Relaxed crystal structures

NdAlO3 (Imma), relaxed in r2SCAN:
{"group": "Imma", "cell": {"a": 5.296, "b": 7.499, "c": 5.343}, "sites": [["Nd", "4e", 0, 0.25, 0.496], ["Al", "4a", 0, 0, 0], ["O", "4e", 0, 0.25, 0.9419], ["O", "8g", 0.25, 0.0308, 0.25]]}

AlBO3 (Pnma), relaxed in r2SCAN:
{"group": "Pnma", "cell": {"a": 5.346, "b": 7.161, "c": 4.266}, "sites": [["B", "4c", 0.1298, 0.25, 0.5016], ["Al", "4a", 0, 0, 0], ["O", "4c", 0.0342, 0.25, 0.7994], ["O", "8d", 0.1885, 0.0868, 0.3448]]}

BeHfO3 (Pnma), relaxed in r2SCAN:
{"group": "Pnma", "cell": {"a": 5.38, "b": 6.79, "c": 4.746}, "sites": [["Hf", "4c", 0.0998, 0.25, 0.4762], ["Be", "4a", 0, 0, 0], ["O", "4c", 0.4682, 0.25, 0.6184], ["O", "8d", 0.1696, 0.5568, 0.694]]}

ScAlO3 (Pnma), relaxed in HSE06:
{"group": "Pnma", "cell": {"a": 5.212, "b": 7.208, "c": 4.923}, "sites": [["Sc", "4c", 0.0693, 0.25, 0.478], ["Al", "4a", 0, 0, 0], ["O", "4c", 0.4545, 0.25, 0.6215], ["O", "8d", 0.1949, 0.5623, 0.6919]]}
